Relaxed structures: Immm CsS(101) on Pna21 CdP2(100)

3 cells of CsS(101) on 4 of CdP2(100), with [10-1] along [001]; the film is strained by +0.8% and −1.8% in the plane and +0.7% along its normal. The learned potential PET-MAD placed the film on the substrate, for up to three pairs of terminations. DFT then relaxed up to 6 Å on each side of the interface, with the rest of the substrate held and the rest of the film rigid, and the same atoms of each slab alone.

The interface (32 Cd, 30 Cs, 64 P and 30 S atoms), relaxed in r2SCAN+rVV10:
156
Lattice="-10.3401 0 0 -5.1701 -10.8047 0 0 0 53.76" pbc="T T F"
P -10.988 -8.306 7.236
P -5.818 -8.306 7.236
P -10.988 -2.904 7.236
P -5.818 -2.904 7.236
Cd -12.715 -10.16 7.522
Cd -7.545 -10.16 7.522
Cd -7.545 -4.758 7.522
Cd -2.375 -4.758 7.522
P -12.099 -6.962 8.529
P -6.929 -6.962 8.529
P -6.929 -1.56 8.529
P -1.759 -1.56 8.529
P -9.63 -9.308 8.681
P -4.46 -9.308 8.681
P -9.63 -3.906 8.681
P -4.46 -3.906 8.681
P -13.722 -7.787 9.787
P -8.552 -7.787 9.787
P -8.552 -2.385 9.787
P -3.382 -2.385 9.787
Cd -10.326 -5.96 10.127
Cd -5.156 -5.96 10.127
Cd -10.326 -0.557 10.127
Cd -5.156 -0.557 10.127
Cd -12.922 -8.645 12.021
Cd -7.752 -8.645 12.021
Cd -7.752 -3.242 12.021
Cd -2.582 -3.242 12.021
P -11.135 -10.487 12.355
P -5.965 -10.487 12.355
P -11.135 -5.085 12.355
P -5.965 -5.085 12.355
P -12.153 -6.628 13.479
P -6.983 -6.628 13.479
P -6.983 -1.226 13.479
P -1.813 -1.226 13.479
P -14.738 -9.579 13.603
P -9.568 -9.579 13.603
P -9.568 -4.176 13.603
P -4.398 -4.176 13.603
P -8.55 -5.72 14.727
P -3.38 -5.72 14.727
P -8.55 -0.318 14.727
P -3.38 -0.318 14.727
Cd -10.337 -7.562 15.062
Cd -5.167 -7.562 15.062
Cd -10.337 -2.16 15.062
Cd -5.167 -2.16 15.062
Cd -12.922 -10.264 16.98
Cd -7.752 -10.264 16.98
Cd -7.752 -4.861 16.98
Cd -2.582 -4.861 16.98
P -11.135 -8.421 17.315
P -5.965 -8.421 17.315
P -11.135 -3.019 17.315
P -5.965 -3.019 17.315
P -12.153 -6.878 18.439
P -6.983 -6.878 18.439
P -6.983 -1.475 18.439
P -1.813 -1.475 18.439
P -14.738 -9.33 18.563
P -9.568 -9.33 18.563
P -9.568 -3.927 18.563
P -4.398 -3.927 18.563
P -13.72 -7.786 19.687
P -8.55 -7.786 19.687
P -8.55 -2.384 19.687
P -3.38 -2.384 19.687
Cd -10.337 -5.944 20.022
Cd -5.167 -5.944 20.022
Cd -10.337 -0.541 20.022
Cd -5.167 -0.541 20.022
Cd -12.963 -8.686 21.942
Cd -7.64 -8.728 21.854
Cd -7.761 -3.187 21.957
Cd -2.65 -3.16 22.005
P -11.232 -5.046 22.232
P -5.936 -4.988 22.243
P -11.194 -10.558 22.268
P -5.907 -10.57 22.307
P -6.997 -6.587 23.242
P -9.525 -9.656 23.385
P -12.325 -6.552 23.357
P -9.591 -4.193 23.459
P -7.03 -1.226 23.516
P -1.802 -1.229 23.504
P -14.715 -9.622 23.572
P -4.449 -4.1 23.635
Cd -10.147 -7.457 24.321
P -8.462 -5.649 24.602
P -3.243 -0.104 24.735
Cd -5.182 -7.487 24.778
P -3.374 -5.565 24.8
P -8.471 -0.195 24.857
Cd -10.197 -2.214 24.966
Cd -5.048 -1.926 24.998
Cs -12.493 -7.951 26.887
S -5.514 -8.506 27.122
Cs -6.968 -4.491 27.3
S -10.279 -3.123 27.495
S -10.33 -5.207 27.666
S -5.382 -1.663 27.653
Cs -2.082 -0.542 27.82
S -10.425 -10.398 27.88
Cs -3.123 -4.312 28.487
S -4.999 -7.14 28.629
Cs -8.496 -0.351 28.58
Cs -8.436 -7.769 28.666
Cs -10.15 -4.189 30.881
Cs -5.023 -0.673 31.028
Cs -4.943 -7.815 31.798
S -13.226 -10.335 32.003
S -8.161 -8.853 31.977
S -8.056 -6.733 32.003
S -2.991 -5.251 31.977
S -2.886 -3.131 32.003
S -8.161 -1.65 31.977
Cs -11.203 -7.774 33.187
Cs -6.033 -4.172 33.187
Cs -0.863 -0.571 33.187
Cs -7.603 -7.813 35.266
Cs -2.433 -4.211 35.266
Cs -7.603 -0.61 35.266
S -5.472 -10.335 36.479
S -10.747 -8.853 36.453
S -10.642 -6.733 36.479
S -5.577 -5.251 36.453
S -5.472 -3.131 36.479
S -10.747 -1.65 36.453
Cs -13.789 -7.774 37.663
Cs -8.619 -4.172 37.663
Cs -3.449 -0.571 37.663
Cs -10.189 -7.813 39.742
Cs -5.019 -4.211 39.742
Cs -10.189 -0.61 39.742
S -13.334 -8.853 40.929
S -8.163 -5.251 40.929
S -2.993 -1.65 40.929
S -8.058 -10.335 40.955
S -13.228 -6.733 40.955
S -8.058 -3.131 40.955
Cs -6.026 -7.77 42.153
Cs -11.196 -4.168 42.153
Cs -6.026 -0.567 42.153
Cs -12.807 -7.802 44.224
Cs -7.637 -4.201 44.224
Cs -2.467 -0.599 44.224
S -10.722 -10.342 45.425
S -5.567 -8.855 45.407
S -5.552 -6.741 45.425
S -10.737 -5.253 45.407
S -10.722 -3.139 45.425
S -5.567 -1.652 45.407
Cs -8.584 -7.793 46.55
Cs -3.414 -4.191 46.55
Cs -8.584 -0.59 46.55

The strained slab of Immm CsS(101) alone (30 Cs and 30 S atoms), relaxed in r2SCAN+rVV10:
60
Lattice="-10.3401 0 0 -5.1701 -10.8047 0 0 0 33.6" pbc="T T F"
Cs -12.82 -7.732 6.728
Cs -7.649 -4.134 6.726
Cs -2.478 -0.527 6.711
S -5.516 -8.789 7.839
S -10.69 -5.186 7.839
S -5.513 -1.583 7.837
S -10.666 -10.274 7.868
S -5.497 -6.675 7.873
S -10.667 -3.07 7.87
Cs -8.596 -7.727 9.042
Cs -3.427 -4.119 9.04
Cs -8.589 -0.524 9.042
Cs -5.045 -7.776 11.123
Cs -10.216 -4.174 11.12
Cs -5.046 -0.571 11.119
S -13.25 -10.294 12.342
S -8.185 -8.813 12.316
S -8.08 -6.693 12.342
S -3.015 -5.211 12.316
S -2.91 -3.091 12.342
S -8.185 -1.61 12.316
Cs -11.227 -7.734 13.526
Cs -6.057 -4.132 13.526
Cs -0.887 -0.53 13.526
Cs -7.627 -7.773 15.605
Cs -2.457 -4.171 15.605
Cs -7.627 -0.569 15.605
S -5.496 -10.294 16.818
S -10.771 -8.813 16.792
S -10.666 -6.693 16.818
S -5.601 -5.211 16.792
S -5.496 -3.091 16.818
S -10.771 -1.61 16.792
Cs -13.813 -7.734 18.002
Cs -8.643 -4.132 18.002
Cs -3.473 -0.53 18.002
Cs -10.213 -7.773 20.081
Cs -5.043 -4.171 20.081
Cs -10.213 -0.569 20.081
S -8.082 -10.294 21.294
S -13.358 -8.813 21.268
S -13.252 -6.693 21.294
S -8.188 -5.211 21.268
S -8.082 -3.091 21.294
S -3.018 -1.61 21.268
Cs -6.05 -7.729 22.492
Cs -11.22 -4.128 22.492
Cs -6.05 -0.526 22.492
Cs -12.831 -7.762 24.563
Cs -7.661 -4.161 24.563
Cs -2.491 -0.559 24.563
S -5.592 -8.815 25.747
S -10.762 -5.213 25.747
S -5.592 -1.612 25.747
S -10.746 -10.302 25.764
S -5.576 -6.701 25.764
S -10.746 -3.099 25.764
Cs -8.608 -7.752 26.889
Cs -3.438 -4.151 26.889
Cs -8.608 -0.549 26.889
